Crystal record: KSc3VP4 (P-43m)

The formula and the starting structure were drawn at random, so another structure may well be more stable.

How was it computed?
VASP relaxed the cell in LDA, with PBE PAW potentials (P, K_sv, Sc_sv, V_sv), a 500 eV cutoff, Gaussian smearing of 0.1 eV. That geometry also served for r2SCAN (VASP). A copy was also relaxed with the machine-learned potential PET-OMat-S.

Computing times, on virtual CPUs of a shared server
Method | k-points | One run
LDA (VASP) | 5×5×5 | 84 s on 1 CPU
r2SCAN (VASP) | 5×5×5 | 4 min on 1 CPU
PET-OMat-S | n/a | under 1 s on 1 CPU
One run is the wall time to compute the 9-atom cell from scratch, at fixed geometry with those k-points, plus any analysis of its bands, orbitals and charges, which differs between methods.

The density of states is a broadened average over interpolated bands, and can be 20% or more from the value at the Fermi level itself. The formation energy's elemental references include orthorhombic P.

Where are the atoms?
The crystal is cubic (P-43m). Its primitive cell in POSCAR format:
KSc3VP4
1.0
-6.1452 0 0
0 -6.1452 0
0 0 6.1452
P K Sc V
4 1 3 1
Direct
0.7851 0.7851 0.7851
0.7851 0.2149 0.2149
0.2149 0.2149 0.7851
0.2149 0.7851 0.2149
0.5 0.5 0.5
0 0.5 0
0.5 0 0
0 0 0.5
0 0 0

What does the calculation predict?
Method | Formation energy (eV/atom) | Volume per atom (Å³) | Bulk modulus (GPa) | Density of states at E_F (states/eV per atom)
LDA | −0.713 | 25.79 | n/a | 1.13
PET-OMat-S | −0.797 | 27.55 | 46 | n/a
r2SCAN | n/a | n/a | n/a | 0.84

It has no band gap in LDA, and the states at the Fermi level are mainly Sc d and V d.

What is known of its stability?
At 0 K, PET-OMat-S finds no imaginary vibration in a supercell of 72 atoms.